Relaxed point defects in CaGaAlSi (P-3m1)

Each is one defect in a periodic cell, named by the atoms that it adds and removes. Nearby atoms may have rearranged, and its site needn't be the most stable one. Unless it was free, the lattice is the bulk crystal's, which may come from another functional.

One Ca vacancy (Al14Ca13Ga14Si14), relaxed in PBEsol:
55
Lattice="-2.0886 -10.8525 0 10.4428 3.6175 0 -4.1771 -7.235 11.247" pbc="T T T"
Ga 2.088 -6.029 0.043
Ga 4.175 -2.419 0.006
Ga 8.36 -2.41 0.004
Ga -0.022 -9.656 0.078
Ga 6.283 -6.043 0.08
Ga 0.002 -2.388 0.091
Ca -0.001 -7.225 2.185
Ca 4.17 -7.241 2.183
Ca 2.099 -3.623 2.185
Ca 6.268 -3.615 2.178
Ca 4.174 -0.003 2.18
Ca 8.344 0.001 2.177
Si -0.022 -9.649 3.902
Si 6.277 -6.037 3.902
Si -0.002 -2.389 3.891
Si 4.169 -9.645 3.969
Si -2.088 -6.025 3.966
Si 2.09 -6.027 3.991
Si 4.176 -2.415 3.969
Al -0.026 -12.04 4.626
Al -2.095 -8.464 4.633
Al 6.287 -8.428 4.627
Al 2.057 -8.455 4.686
Al -0.002 -4.787 4.679
Al 4.204 -4.837 4.689
Al 6.264 -1.206 4.683
Al -2.088 -13.277 6.496
Al 0.008 -9.64 6.502
Al 4.179 -9.644 6.546
Al -2.084 -6.038 6.543
Al 6.256 -6.022 6.502
Al 4.173 -2.418 6.546
Al 2.094 -6.029 6.566
Si -0.007 -12.057 7.233
Si 6.274 -8.437 7.235
Si 4.179 -12.062 7.278
Si -2.089 -8.449 7.25
Si 2.089 -8.445 7.291
Si -0.002 -4.824 7.282
Si 4.183 -4.823 7.304
Ca -2.086 -10.861 9.046
Ca -4.171 -14.451 9.054
Ca -0.017 -14.453 9.057
Ca 2.072 -10.858 9.054
Ca -0.006 -7.246 9.058
Ca 4.193 -7.245 9.059
Ca 6.278 -3.623 9.087
Ga -2.106 -15.68 11.208
Ga 0.009 -12.07 11.211
Ga 4.174 -12.055 11.204
Ga -4.172 -12.042 11.214
Ga -2.085 -8.443 11.211
Ga 2.088 -8.442 11.226
Ga 2.081 -6.026 11.241
Ga 4.173 -4.827 11.198

One Ga vacancy (Al14Ca14Ga13Si14), relaxed in PBEsol:
55
Lattice="-2.0886 -10.8525 0 10.4428 3.6175 0 -4.1771 -7.235 11.247" pbc="T T T"
Ga -0.223 -9.53 0.007
Ga 2.016 -8.474 0.007
Ga -0.021 -4.894 0.009
Ga 4.246 -4.804 0.009
Ga 8.367 -2.663 0.001
Ga 6.331 -1.253 0.005
Ga 8.36 2.491 0.011
Ca -2.095 -10.885 2.197
Ca 0.03 -7.219 2.2
Ca 4.186 -7.224 2.176
Ca 2.093 -3.615 2.159
Ca 6.239 -3.592 2.2
Ca 4.162 0.001 2.176
Ca 8.358 -0.018 2.176
Si -0.01 -9.639 3.963
Si 4.176 -9.65 3.966
Si -2.092 -6.034 3.978
Si 2.097 -6.022 3.975
Si 6.27 -6.024 3.965
Si 0 -2.421 3.971
Si 4.172 -2.403 3.985
Al -0.008 -12.052 4.693
Al -2.092 -8.441 4.705
Al 2.087 -8.439 4.685
Al 6.265 -8.442 4.684
Al 0.002 -4.828 4.695
Al 4.182 -4.818 4.696
Al 6.265 -1.203 4.699
Al -2.087 -13.267 6.55
Al 4.177 -9.647 6.548
Al -0.006 -9.645 6.555
Al -2.086 -6.035 6.565
Al 2.092 -6.03 6.554
Al 6.27 -6.029 6.554
Al 4.177 -2.413 6.562
Si -0.002 -12.055 7.269
Si 4.182 -12.059 7.297
Si -2.089 -8.444 7.283
Si 2.085 -8.442 7.263
Si 6.268 -8.44 7.262
Si 0.004 -4.826 7.273
Si 4.18 -4.83 7.273
Ca -4.156 -14.462 9.049
Ca 2.075 -10.837 9.049
Ca 0.005 -14.458 9.067
Ca -2.09 -10.856 9.085
Ca 4.183 -7.251 9.067
Ca -0.008 -7.238 9.071
Ca 6.258 -3.635 9.055
Ga -2.037 -13.28 11.238
Ga 2.296 -13.126 11.245
Ga -4.219 -9.683 11.24
Ga -0.01 -9.592 11.237
Ga -2.14 -8.388 11.239
Ga 2.088 -6.031 11.226

One Al vacancy (Al13Ca14Ga14Si14), relaxed in PBEsol:
55
Lattice="-2.0886 -10.8525 0 10.4428 3.6175 0 -4.1771 -7.235 11.247" pbc="T T T"
Ga -0.002 -9.634 0.002
Ga 2.085 -6.032 0.027
Ga -0.01 -2.411 0.024
Ga 4.185 -2.411 0.029
Ga 8.35 -2.409 0.012
Ga 6.268 1.212 0.035
Ca -2.092 -10.799 2.173
Ca -0.044 -7.252 2.19
Ca 4.204 -7.203 2.205
Ca 2.085 -3.615 2.159
Ca 6.302 -3.643 2.19
Ca 4.143 0.018 2.193
Ca 8.36 -0.03 2.209
Si 4.174 -9.64 3.931
Si 2.043 -6.015 3.935
Si 0.03 -2.367 3.932
Si 4.187 -2.444 3.93
Si -0.079 -9.593 4
Si -2.099 -6.114 4.011
Si 6.352 -5.982 4.008
Al 0.051 -12.002 4.633
Al 2.059 -8.46 4.622
Al 6.254 -8.397 4.627
Al 4.193 -4.887 4.63
Al -0.07 -4.794 4.632
Al 6.298 -1.207 4.627
Al -2.083 -13.255 6.509
Al -0.089 -9.599 6.522
Al 4.173 -9.648 6.496
Al -2.093 -6.128 6.523
Al 2.076 -6.025 6.502
Al 6.35 -5.982 6.521
Al 4.175 -2.419 6.511
Si 4.182 -12.06 7.23
Si 0.006 -12.045 7.234
Si 2.076 -8.448 7.221
Si 6.26 -8.433 7.225
Si -0.018 -4.819 7.229
Si 4.181 -4.837 7.226
Si -2.088 -8.444 7.53
Ca -4.176 -14.469 9.016
Ca -0.002 -14.473 9.024
Ca 2.08 -10.838 9.017
Ca 4.175 -7.233 9.02
Ca 6.191 -3.584 9.048
Ca -2.096 -10.936 9.059
Ca 0.073 -7.188 9.057
Ga -2.09 -8.437 10.994
Ga -2.09 -15.67 11.223
Ga 2.084 -13.259 11.241
Ga -4.183 -12.06 11.207
Ga 0 -12.057 11.201
Ga 4.173 -12.05 11.156
Ga 2.091 -8.437 11.219
Ga 4.173 -4.821 11.223

One Si vacancy (Al14Ca14Ga14Si13), relaxed in PBEsol:
55
Lattice="-2.0886 -10.8525 0 10.4428 3.6175 0 -4.1771 -7.235 11.247" pbc="T T T"
Ga 2.094 -8.442 0
Ga 2.089 -6.035 0.014
Ga 6.263 -6.025 0.018
Ga 8.354 -2.412 0.013
Ga 6.272 1.208 0.017
Ca -2.084 -10.853 2.151
Ca 0.002 -7.239 2.157
Ca 4.188 -7.236 2.169
Ca 2.088 -3.611 2.153
Ca 6.268 -3.615 2.156
Ca 4.17 0.005 2.155
Ca 8.351 -0.007 2.161
Si -0.052 -9.62 3.997
Si 4.178 -9.649 3.982
Si -2.085 -6.092 4.006
Si 2.111 -6.029 3.96
Si 6.326 -5.996 4.006
Si -0.01 -2.427 3.953
Si 4.168 -2.391 3.952
Al -0.02 -12.063 4.692
Al 2.086 -8.434 4.696
Al 6.274 -8.441 4.698
Al 0.017 -4.839 4.693
Al 4.186 -4.802 4.69
Al 6.263 -1.213 4.698
Al -2.083 -8.442 4.946
Al -2.093 -13.283 6.52
Al 0.054 -9.68 6.524
Al 4.176 -9.648 6.533
Al 6.203 -6.068 6.523
Al -2.089 -5.957 6.524
Al 2.107 -6.026 6.519
Al 4.163 -2.398 6.519
Si -0.024 -12.069 7.261
Si 4.157 -12.067 7.267
Si 6.28 -8.457 7.265
Si 2.09 -8.423 7.264
Si 0.021 -4.839 7.264
Si 4.181 -4.797 7.262
Ca -4.17 -14.49 9.072
Ca 0.002 -14.471 9.077
Ca -2.089 -10.896 9.098
Ca 2.069 -10.847 9.072
Ca 0.039 -7.214 9.097
Ca 4.189 -7.223 9.071
Ca 6.227 -3.597 9.097
Ga -2.089 -8.441 11.138
Ga -4.177 -16.881 11.209
Ga -4.176 -12.066 11.232
Ga -0.002 -12.062 11.244
Ga 4.173 -12.057 11.219
Ga -4.176 -9.648 11.2
Ga 0 -9.644 11.204
Ga 2.092 -8.438 11.234
Ga 4.178 -4.822 11.245
